Relaxed structures from a DFT study of F on O's site in amorphous InGaZnO4 of low density (5.53 g/cm³)

They can include metastable forms and reference structures, such as a clean host or a free molecule. Learned potentials proposed many of the starting structures, and made any amorphous part.

A periodic cell (FGa24In24O95Zn24, charge +1), relaxed in r2SCAN:
168
Lattice="12.9385 0 0 0 12.9385 0 0 0 12.9385" pbc="T T T"
O 9.184 11.652 0.009
O 10.43 4.23 0.103
O 4.823 5.003 0.058
O 1.074 8.064 0.296
O 4.032 9.893 0.43
Ga 7.413 11.152 0.353
Ga 3.106 0.518 0.612
O 9.698 7.203 0.597
O 5.62 2.104 0.813
O 7.476 4.987 0.817
O 2.213 5.217 0.842
Ga 9.366 0.403 0.917
O 1.321 0.041 1
Zn 0.698 1.822 1.035
O 11.31 0.17 1.222
O 2.771 2.343 1.214
O 12.818 3.463 1.356
O 5.602 7.538 1.39
In 12.889 11.395 1.417
Zn 6.188 3.747 1.628
Zn 10.781 8.265 1.606
In 4.066 6.131 1.676
O 1.737 10.186 1.67
O 4.285 12.604 1.668
O 7.734 12.837 1.787
O 6.909 10.306 1.943
In 10.839 3.538 2.032
Ga 0.873 4.83 2.112
In 8.575 6.223 2.117
O 11.938 9.548 2.179
In 1.063 8.224 2.394
In 3.704 10.714 2.35
In 5.896 0.797 2.497
O 9.728 1.818 2.521
O 12.904 6.377 2.54
Ga 6.333 8.73 2.662
O 4.629 4.386 2.84
Ga 3.251 3.089 2.902
O 2.895 7.289 2.906
O 9.199 4.466 3.029
Zn 11.019 0.28 3.248
O 6.856 2.649 3.296
O 10.271 7.196 3.296
Zn 7.794 11.554 3.328
O 7.444 7.442 3.416
O 1.734 3.937 3.518
O 12.541 11.735 3.637
O 4.238 1.758 3.711
Ga 8.637 2.838 3.715
O 4.882 9.393 3.707
O 11.805 4.236 3.794
Ga 11.611 6.072 3.895
Ga 12.111 9.969 4.02
O 3.399 11.63 4.231
O 6.229 12.506 4.237
O 0.629 8.89 4.314
Ga 3.152 0.452 4.447
Zn 3.906 7.733 4.42
Zn 9.154 8.37 4.442
O 9.632 12.415 4.372
O 1.482 1.151 4.477
O 8.13 10.042 4.514
In 0.236 2.905 4.725
O 11.76 1.323 4.828
In 5.606 3.525 4.78
Zn 5.032 10.858 5.086
O 10.797 9.69 5.248
Zn 7.014 6.653 5.307
O 8.984 2.5 5.484
O 7.112 4.743 5.516
Ga 9.311 10.993 5.549
In 0.196 12.686 5.509
O 12.094 6.521 5.601
O 3.766 3.764 5.695
O 5.177 7.034 5.663
Zn 0.716 7.689 5.806
O 8.655 7.336 6.007
In 10.114 0.849 6.121
O 2.554 7.012 6.135
In 6.508 0.28 6.181
F 3.669 0.755 6.278
Zn 2.63 5.128 6.264
O 6.01 2.235 6.502
O 12.916 3.91 6.55
O 1.593 11.539 6.613
O 8.428 12.59 6.694
O 5.532 11.481 6.834
O 11.453 11.972 6.784
In 8.282 3.842 6.958
Ga 11.809 5.372 6.989
Ga 4.171 7.447 7.129
O 4.072 9.285 7.193
O 0.551 1 7.329
O 0.295 8.838 7.302
O 9.198 10.145 7.3
In 11.441 9.89 7.401
In 4.192 2.819 7.51
Ga 8.86 8.272 7.505
O 10.193 4.783 7.653
In 2.087 9.885 7.708
In 2.356 0.048 7.922
Zn 12.49 2.584 7.873
O 10.862 1.494 8.041
O 2.582 4.335 8.057
O 10.573 8.065 8.232
Zn 8.342 11.545 8.314
O 12.813 5.977 8.428
Ga 4.981 10.526 8.409
O 8.114 2.424 8.57
O 7.46 8.068 8.651
In 12.196 12.762 8.732
O 4.532 6.687 8.802
O 3.364 1.541 8.925
O 7.779 5.02 8.855
O 3.348 11.352 8.924
Zn 0.311 7.755 9.025
O 5.249 3.814 9.057
Ga 1.125 4.827 9.078
O 2.136 8.403 9.163
O 12.303 10.727 9.23
Zn 6.511 6.461 9.257
O 6.598 11.173 9.281
Ga 9.59 5.078 9.41
Ga 6.888 3.279 9.647
O 0.246 3.283 9.654
Zn 3.761 4.803 9.744
In 9.617 1.557 9.776
O 1.135 12.927 9.815
O 5.035 9.249 9.948
O 8.62 12.612 9.927
Ga 3.683 7.969 9.992
Ga 10.483 8.204 10.088
O 2.149 5.746 10.319
In 7.309 9.296 10.28
O 6.279 1.453 10.442
O 10.128 3.553 10.421
O 9.437 9.69 10.419
O 11.064 0.194 10.544
In 1.647 1.865 10.543
O 9.925 6.484 10.547
Ga 6.851 12.601 10.468
Zn 4.422 1.719 10.633
O 12.256 8.389 10.642
Zn 2.601 11.82 10.719
Ga 12.837 10.147 10.928
O 3.187 3.215 11.065
O 6.322 6.913 11.226
Zn 9.94 11.458 11.192
O 7.18 3.931 11.355
O 1.697 10.293 11.392
In 11.955 3.618 11.573
O 3.208 0.481 11.698
O 3.379 7.762 11.821
O 12.53 5.562 11.86
O 0.095 1.889 12.034
In 1.463 6.405 12.125
Zn 12.062 0.182 12.193
Ga 6.46 5.407 12.24
O 6.455 12.367 12.216
O 7.043 9.607 12.252
O 12.129 11.146 12.31
Zn 8.791 3.559 12.36
Zn 10.749 6.158 12.354
Zn 6.849 1.37 12.538
O 8.812 1.606 12.492
In 5.324 8.497 12.477
Ga 2.358 9.353 12.823
Zn 3.416 3.699 12.875

A periodic cell (FGa24In24O95Zn24, charge +1), relaxed in HSE06:
168
Lattice="12.9385 0 0 0 12.9385 0 0 0 12.9385" pbc="T T T"
O 10.433 4.214 0.1
O 4.819 4.989 0.079
O 1.11 8.043 0.299
Ga 7.413 11.126 0.335
O 4.037 9.865 0.443
Ga 3.103 0.511 0.611
O 9.711 7.186 0.618
O 5.639 2.09 0.843
O 7.468 4.986 0.834
O 2.208 5.208 0.849
Ga 9.356 0.385 0.923
O 1.32 0.041 1.006
Zn 0.71 1.831 1.02
O 11.289 0.155 1.226
O 2.776 2.335 1.214
O 12.812 3.456 1.374
O 5.588 7.518 1.398
In 12.9 11.391 1.417
Zn 10.782 8.264 1.629
Zn 6.191 3.735 1.655
In 4.066 6.104 1.695
O 1.739 10.176 1.662
O 4.289 12.593 1.653
O 7.732 12.828 1.795
O 6.949 10.268 1.923
In 10.836 3.537 2.03
Ga 0.87 4.817 2.122
In 8.583 6.216 2.119
O 11.944 9.557 2.177
In 3.693 10.717 2.337
In 1.087 8.214 2.389
In 5.893 0.786 2.507
O 9.739 1.828 2.538
O 12.924 6.377 2.548
Ga 6.334 8.715 2.65
Ga 3.256 3.078 2.902
O 4.628 4.371 2.855
O 2.905 7.272 2.906
O 9.201 4.464 3.021
Zn 11.026 0.28 3.252
O 6.861 2.638 3.327
O 10.281 7.189 3.306
Zn 7.786 11.533 3.316
O 7.448 7.431 3.404
O 1.733 3.913 3.516
O 12.556 11.735 3.642
O 4.223 1.74 3.711
Ga 8.647 2.841 3.723
O 4.885 9.4 3.679
O 11.815 4.241 3.779
Ga 11.628 6.074 3.894
Ga 12.135 9.97 4.013
O 3.391 11.633 4.209
O 6.227 12.495 4.228
O 0.639 8.878 4.296
Zn 3.91 7.75 4.416
Zn 9.154 8.357 4.448
O 9.651 12.425 4.392
Ga 3.132 0.448 4.453
O 1.468 1.151 4.5
O 8.169 10.045 4.501
In 0.223 2.902 4.721
O 11.761 1.324 4.839
In 5.619 3.502 4.803
Zn 5.015 10.864 5.068
Zn 7.01 6.643 5.308
O 10.83 9.7 5.251
O 9.006 2.529 5.494
Ga 9.347 10.989 5.535
In 0.184 12.69 5.518
O 7.101 4.732 5.553
O 12.108 6.507 5.601
O 3.798 3.769 5.721
O 5.181 7.064 5.666
Zn 0.719 7.694 5.806
O 8.637 7.354 6.021
In 10.107 0.857 6.113
O 2.561 7.007 6.136
In 6.503 0.262 6.164
F 3.647 0.73 6.276
Zn 2.646 5.125 6.278
O 5.985 2.193 6.497
O 12.899 3.897 6.541
O 1.577 11.546 6.622
O 8.418 12.621 6.686
O 5.538 11.472 6.818
O 11.452 11.973 6.793
In 8.31 3.862 6.967
Ga 11.819 5.368 6.991
Ga 4.168 7.464 7.123
O 4.049 9.298 7.173
O 0.538 0.986 7.344
O 0.296 8.853 7.298
O 9.202 10.165 7.286
In 11.449 9.903 7.402
In 4.204 2.814 7.519
Ga 8.859 8.299 7.505
O 10.195 4.803 7.661
In 2.083 9.893 7.7
In 2.339 0.051 7.925
Zn 12.498 2.58 7.875
O 10.862 1.49 8.028
O 2.576 4.337 8.066
O 10.568 8.102 8.234
Zn 8.33 11.567 8.289
O 12.827 5.979 8.422
Ga 4.97 10.54 8.387
O 8.117 2.455 8.574
O 7.483 8.08 8.672
In 12.191 12.762 8.734
O 4.53 6.702 8.793
O 3.354 1.541 8.908
O 7.782 5.031 8.863
O 3.339 11.362 8.909
Zn 0.309 7.767 9.022
O 5.244 3.8 9.068
Ga 1.125 4.829 9.091
O 2.139 8.417 9.15
O 12.295 10.741 9.236
Zn 6.519 6.485 9.274
O 6.592 11.202 9.269
Ga 9.586 5.082 9.419
In 9.625 1.568 9.74
O 0.25 3.285 9.656
Ga 6.89 3.294 9.656
Zn 3.756 4.815 9.73
O 1.131 0.004 9.815
O 5.044 9.262 9.889
O 8.616 12.64 9.906
Ga 3.688 7.994 9.973
Ga 10.469 8.225 10.085
O 2.141 5.745 10.334
In 7.286 9.338 10.26
O 10.138 3.55 10.409
O 9.414 9.701 10.415
O 11.056 0.206 10.534
O 6.271 1.462 10.454
O 9.938 6.494 10.538
Ga 6.854 12.622 10.456
Zn 4.407 1.719 10.613
In 1.636 1.866 10.55
O 12.242 8.409 10.634
Zn 2.593 11.823 10.71
Ga 12.835 10.158 10.931
O 3.166 3.208 11.063
O 6.295 6.891 11.244
Zn 9.91 11.479 11.17
O 7.191 3.944 11.357
O 1.696 10.293 11.393
In 11.948 3.619 11.567
O 3.201 0.481 11.7
O 3.395 7.786 11.794
O 12.532 5.548 11.87
O 0.083 1.899 12.03
In 1.459 6.385 12.136
Zn 12.04 0.186 12.198
O 7.013 9.594 12.228
O 6.47 12.349 12.197
Ga 6.452 5.393 12.26
Zn 10.738 6.145 12.346
O 12.153 11.157 12.32
Zn 8.784 3.54 12.379
O 8.799 1.601 12.528
In 5.325 8.466 12.494
Zn 6.843 1.34 12.554
Ga 2.372 9.342 12.807
Zn 3.404 3.698 12.87
O 9.174 11.646 12.936

A periodic cell (FGa24In24O95Zn24, charge -1), relaxed in r2SCAN:
168
Lattice="12.9385 0 0 0 12.9385 0 0 0 12.9385" pbc="T T T"
O 10.425 4.229 0.109
O 4.826 5.022 0.135
O 1.012 8.137 0.332
Ga 7.444 11.127 0.259
O 4.03 9.951 0.438
Ga 3.107 0.564 0.635
O 9.753 7.2 0.614
O 5.684 2.149 0.822
Ga 9.392 0.379 0.881
O 7.454 5.068 0.879
O 2.208 5.295 0.886
Zn 0.656 1.83 1.028
O 1.343 0.086 1.067
O 11.308 0.202 1.229
O 2.766 2.396 1.209
O 12.815 3.48 1.385
O 5.595 7.616 1.358
In 12.937 11.421 1.437
Zn 10.828 8.281 1.609
Zn 6.172 3.808 1.65
In 4.074 6.217 1.729
O 1.777 10.227 1.706
O 4.307 12.677 1.683
O 7.783 12.905 1.765
O 6.93 10.359 1.889
In 10.826 3.573 2.049
Ga 0.859 4.867 2.124
In 8.582 6.274 2.144
O 11.958 9.583 2.188
In 1.098 8.265 2.423
In 3.764 10.782 2.362
In 5.933 0.886 2.502
O 9.732 1.876 2.574
O 12.905 6.418 2.571
Ga 6.35 8.794 2.631
Ga 3.239 3.131 2.899
O 4.597 4.444 2.873
O 2.929 7.387 2.975
O 9.216 4.523 3.064
Zn 11.003 0.329 3.255
O 6.83 2.764 3.338
O 10.275 7.239 3.309
Zn 7.761 11.593 3.299
O 7.43 7.496 3.414
O 1.722 3.973 3.528
O 12.553 11.775 3.638
O 4.227 1.816 3.716
Ga 8.616 2.902 3.747
O 4.945 9.501 3.688
O 11.804 4.275 3.813
Ga 11.603 6.111 3.92
Ga 12.133 10.005 4.02
O 3.393 11.691 4.247
O 6.312 12.649 4.184
O 0.64 8.917 4.338
O 1.461 1.183 4.427
Zn 9.136 8.406 4.439
O 9.676 12.445 4.408
Ga 3.153 0.514 4.457
Zn 3.919 7.978 4.495
O 8.159 10.093 4.469
In 0.223 2.921 4.698
In 5.537 3.677 4.811
O 11.751 1.369 4.857
O 10.824 9.707 5.227
Zn 6.945 6.709 5.357
Zn 4.69 10.71 5.386
O 8.954 2.483 5.508
O 7.143 4.786 5.511
Ga 9.334 10.997 5.541
In 0.202 12.733 5.507
O 12.064 6.562 5.628
O 5.065 6.856 5.607
O 3.709 3.778 5.775
Zn 0.748 7.69 5.812
O 8.583 7.423 6.003
In 6.543 0.38 6.102
In 10.106 0.841 6.147
F 3.54 0.949 6.284
Zn 2.225 4.83 6.342
O 2.333 6.712 6.306
O 3.759 9.103 6.364
O 6.044 2.343 6.514
O 0.114 3.989 6.543
O 1.626 11.624 6.586
O 8.408 12.576 6.695
O 5.267 11.844 6.846
O 11.492 11.998 6.781
In 8.17 3.757 6.986
Ga 11.827 5.431 7.031
Ga 3.968 7.298 7.035
O 0.372 8.91 7.284
O 9.316 10.133 7.278
O 0.544 1.055 7.351
In 11.49 9.895 7.394
Ga 8.904 8.274 7.536
In 4.215 2.849 7.565
In 2.231 9.916 7.552
O 10.251 4.718 7.656
In 2.362 0.085 7.936
Zn 12.458 2.629 7.861
O 10.838 1.507 8.074
O 2.544 4.222 8.201
O 10.668 8.027 8.171
Zn 8.275 11.458 8.281
O 12.841 6.01 8.468
O 6.781 10.292 8.549
O 8.021 2.333 8.607
O 4.566 6.793 8.748
Ga 5.273 11.377 8.681
In 12.181 12.775 8.732
O 7.799 4.914 8.836
O 7.831 7.701 8.874
O 3.359 11.302 8.874
O 3.409 1.527 8.979
Zn 0.458 7.811 8.973
O 2.325 8.398 8.981
O 5.259 3.908 9.099
Ga 1.101 4.833 9.168
Zn 6.487 6.362 9.237
O 12.293 10.748 9.243
Ga 9.6 5.036 9.393
O 0.191 3.284 9.68
Ga 6.874 3.284 9.729
In 9.496 1.456 9.8
Zn 3.739 4.841 9.776
O 1.132 12.932 9.813
O 8.369 12.523 9.913
Ga 3.749 8.031 10.035
Ga 10.551 8.146 10.028
In 7.306 9.17 10.222
O 2.14 5.79 10.346
O 10.09 3.489 10.419
O 5.052 9.261 10.387
O 9.494 9.612 10.382
Ga 6.49 12.66 10.355
O 10.946 0.094 10.516
O 10.058 6.411 10.525
O 6.271 1.629 10.633
In 1.623 1.863 10.563
O 12.345 8.375 10.591
Zn 4.397 1.758 10.716
Zn 2.632 11.803 10.693
Ga 12.85 10.156 10.925
O 3.124 3.241 11.106
Zn 9.752 11.411 11.08
O 6.255 6.876 11.204
O 1.733 10.261 11.344
O 7.243 4.047 11.378
In 11.915 3.6 11.563
O 3.172 0.485 11.717
O 12.568 5.52 11.918
O 3.278 7.76 11.864
O 0.027 1.847 12.031
Zn 11.968 0.138 12.162
In 1.45 6.481 12.151
O 7.189 9.545 12.233
O 6.478 12.367 12.187
Zn 8.821 3.541 12.309
Ga 6.457 5.457 12.293
O 8.883 1.591 12.447
Zn 10.779 6.15 12.362
In 5.337 8.598 12.434
O 12.244 11.158 12.35
Zn 6.909 1.317 12.58
Ga 2.366 9.37 12.83
Zn 3.369 3.795 12.893
O 9.227 11.638 12.917

A periodic cell (FGa24In24O95Zn24, charge -1), relaxed in HSE06:
168
Lattice="12.9385 0 0 0 12.9385 0 0 0 12.9385" pbc="T T T"
O 10.436 4.215 0.106
O 4.825 4.997 0.152
Ga 7.438 11.089 0.236
O 1.031 8.114 0.339
O 4.026 9.917 0.439
Ga 3.101 0.554 0.637
O 9.769 7.188 0.633
O 5.71 2.135 0.848
Ga 9.384 0.34 0.868
O 7.439 5.079 0.903
O 2.206 5.282 0.892
Zn 0.672 1.843 1.017
O 1.337 0.086 1.071
O 11.281 0.185 1.23
O 2.772 2.385 1.217
O 5.572 7.599 1.348
O 12.814 3.478 1.411
In 0.008 11.418 1.44
Zn 10.831 8.285 1.629
Zn 6.182 3.797 1.676
In 4.078 6.188 1.738
O 1.778 10.218 1.7
O 4.313 12.663 1.664
O 7.792 12.901 1.774
O 6.939 10.332 1.869
In 10.826 3.583 2.051
Ga 0.862 4.861 2.139
In 8.589 6.276 2.141
O 11.963 9.598 2.188
In 3.756 10.779 2.343
In 1.118 8.256 2.421
In 5.934 0.875 2.506
O 9.755 1.902 2.609
O 12.922 6.417 2.583
Ga 6.334 8.777 2.606
Ga 3.245 3.123 2.907
O 4.602 4.429 2.889
O 2.934 7.362 2.966
O 9.221 4.535 3.061
Zn 11.007 0.344 3.258
O 10.283 7.24 3.318
Zn 7.742 11.57 3.281
O 6.846 2.754 3.365
O 7.429 7.495 3.393
O 1.725 3.957 3.535
O 12.57 11.778 3.643
O 4.217 1.796 3.712
O 4.934 9.498 3.658
Ga 8.635 2.916 3.763
O 11.813 4.284 3.806
Ga 11.614 6.116 3.921
Ga 12.157 10.009 4.016
O 3.387 11.696 4.221
O 6.316 12.646 4.17
O 0.647 8.903 4.323
O 1.45 1.187 4.449
Zn 9.129 8.397 4.442
O 8.203 10.104 4.45
O 9.705 12.462 4.433
Ga 3.134 0.511 4.462
Zn 3.919 7.976 4.481
In 0.214 2.925 4.7
In 5.559 3.641 4.829
O 11.759 1.374 4.874
O 10.858 9.721 5.232
Zn 6.945 6.696 5.35
Zn 4.655 10.707 5.376
O 8.982 2.523 5.527
Ga 9.373 10.999 5.524
In 0.191 12.737 5.517
O 7.128 4.776 5.551
O 12.067 6.55 5.632
O 5.071 6.895 5.613
O 3.744 3.774 5.788
Zn 0.738 7.695 5.819
O 8.564 7.443 6.013
In 6.541 0.363 6.083
In 10.101 0.854 6.141
F 3.519 0.936 6.284
Zn 2.28 4.851 6.339
O 2.344 6.729 6.296
O 3.739 9.121 6.367
O 6.027 2.302 6.509
O 0.094 3.975 6.543
O 1.618 11.63 6.593
O 8.402 12.608 6.686
O 5.269 11.841 6.824
O 11.494 12 6.793
In 8.206 3.788 7.002
Ga 11.833 5.42 7.031
Ga 3.972 7.325 7.03
O 0.365 8.926 7.285
O 9.315 10.148 7.258
O 0.532 1.038 7.367
In 11.489 9.908 7.398
Ga 8.895 8.298 7.537
In 4.229 2.837 7.568
In 2.22 9.925 7.554
O 10.247 4.74 7.668
In 2.344 0.089 7.941
Zn 12.467 2.622 7.865
O 10.838 1.503 8.063
O 2.543 4.224 8.193
O 10.653 8.061 8.177
Zn 8.262 11.474 8.251
O 12.85 6.009 8.459
O 8.033 2.372 8.616
O 6.767 10.324 8.56
O 4.558 6.806 8.736
Ga 5.263 11.416 8.658
In 12.177 12.775 8.733
O 7.802 4.932 8.846
O 7.815 7.734 8.874
O 3.353 11.315 8.864
O 3.397 1.529 8.963
Zn 0.445 7.82 8.973
O 2.315 8.414 8.979
O 5.256 3.891 9.104
Ga 1.104 4.835 9.162
Zn 6.487 6.384 9.255
O 12.283 10.762 9.25
Ga 9.596 5.045 9.406
O 0.201 3.286 9.682
Ga 6.875 3.295 9.741
O 1.127 0.007 9.816
In 9.509 1.466 9.763
Zn 3.73 4.825 9.772
O 8.375 12.552 9.885
Ga 3.738 8.028 10.024
Ga 10.533 8.168 10.028
In 7.286 9.199 10.21
Ga 6.504 12.681 10.339
O 10.105 3.489 10.415
O 2.133 5.776 10.354
O 5.051 9.236 10.391
O 9.472 9.627 10.374
O 10.945 0.115 10.509
O 10.06 6.426 10.521
O 6.267 1.639 10.643
In 1.615 1.863 10.569
O 12.324 8.398 10.586
Zn 4.386 1.743 10.696
Zn 2.623 11.802 10.689
Ga 12.844 10.167 10.929
O 3.113 3.226 11.108
Zn 9.731 11.433 11.057
O 6.222 6.839 11.217
O 1.725 10.263 11.35
O 7.263 4.05 11.386
In 11.921 3.608 11.556
O 3.164 0.482 11.722
O 3.262 7.754 11.846
O 12.573 5.514 11.923
O 0.025 1.863 12.03
Zn 11.959 0.147 12.166
In 1.457 6.46 12.161
O 7.171 9.512 12.22
O 6.496 12.344 12.163
Zn 8.842 3.507 12.298
Ga 6.454 5.435 12.312
Zn 10.772 6.142 12.356
In 5.324 8.567 12.421
O 12.261 11.171 12.358
O 8.878 1.573 12.469
Zn 6.906 1.289 12.587
Ga 2.367 9.353 12.818
Zn 3.365 3.781 12.894
O 9.212 11.612 12.902
